Relaxed crystal structures

Ta5C4 (I4/m), no spin, relaxed in r2SCAN:
{"group": "I4/m", "cell": {"a": 6.969, "c": 4.483}, "sites": [["Ta", "8h", 0.1939, 0.3933, 0], ["Ta", "2a", 0, 0, 0], ["C", "8h", 0.0978, 0.6991, 0]]}
